Relaxed point defects in Mg3MoO6 (R3)

Each is one defect in a periodic cell, named by the atoms that it adds and removes. Nearby atoms may have rearranged, and its site needn't be the most stable one. Unless it was free, the lattice is the bulk crystal's, which may come from another functional.

One interstitial Li atom (LiMg21Mo7O42, net moment 1 μB), relaxed in r2SCAN with the lattice free:
71
Lattice="5.1071 5.9126 4.6364 7.6791 -1.4795 -4.6551 -2.5512 7.3906 -4.6387" pbc="T T T"
Mg 5.103 5.896 -9.259
Li 5.033 2.942 -6.543
Mg 5.115 5.879 -6.299
O 8.71 8.892 -5.466
O 5.812 1.381 -5.421
O 3.383 3.131 -5.392
O 6.118 4.346 -5.418
O 3.325 5.723 -5.384
O 5.852 7.539 -5.402
O 0.702 7.551 -5.399
Mg 2.543 7.406 -4.654
Mg 7.7 7.375 -4.601
Mg 5.109 2.953 -4.324
Mo 7.676 4.42 -4.107
Mo 2.544 4.453 -4.093
Mo 5.141 8.837 -4.093
O 6.726 -0.114 -3.215
O 1.618 3.102 -3.199
O 9.284 4.278 -3.191
O 1.861 5.909 -3.164
O 6.953 5.879 -3.212
O 4.181 7.529 -3.188
O 9.242 7.541 -3.159
O 1.615 8.712 -3.196
O 6.737 8.721 -3.157
O 4.459 10.35 -3.22
O 9.553 10.383 -3.159
O 4.424 1.453 -3.128
O 6.748 3.109 -3.127
O 4.145 4.293 -3.118
O -0.937 7.527 -3.149
Mg 2.591 10.333 -2.392
Mg 2.548 1.484 -2.254
Mg 7.67 1.473 -2.261
Mg -0.033 5.868 -2.282
Mg 5.105 5.908 -2.25
Mg 10.182 5.958 -2.319
Mg 7.712 10.352 -2.297
Mg 10.219 2.981 -1.703
Mg 2.53 7.375 -1.671
Mg 7.687 7.411 -1.658
Mg 5.134 11.826 -1.696
Mg 5.106 2.948 -1.553
Mg -0.042 2.95 -1.646
O 3.304 9.013 -0.878
O 3.327 11.683 -0.872
O 6.184 1.494 -0.764
O 8.465 2.741 -0.778
O 3.311 2.751 -0.757
O 0.708 4.588 -0.759
O 5.824 4.606 -0.754
O 10.941 4.648 -0.796
O 8.712 5.934 -0.763
O 3.61 5.956 -0.758
O 0.72 7.166 -0.771
O 5.889 7.192 -0.763
O 6.199 10.355 -0.784
O 1.041 1.508 -0.748
Mg 2.559 4.43 -0.026
Mg 7.659 4.407 -0.034
Mg 5.092 8.869 -0.013
Mo 2.553 10.373 0.339
Mo 10.202 5.902 0.528
Mo 2.516 1.466 0.561
Mo 5.108 5.934 0.56
O 4.163 4.583 1.449
O 4.126 10.182 1.446
O 1.861 2.952 1.464
O 9.287 4.583 1.46
O 6.727 5.775 1.454
O 4.414 7.395 1.476
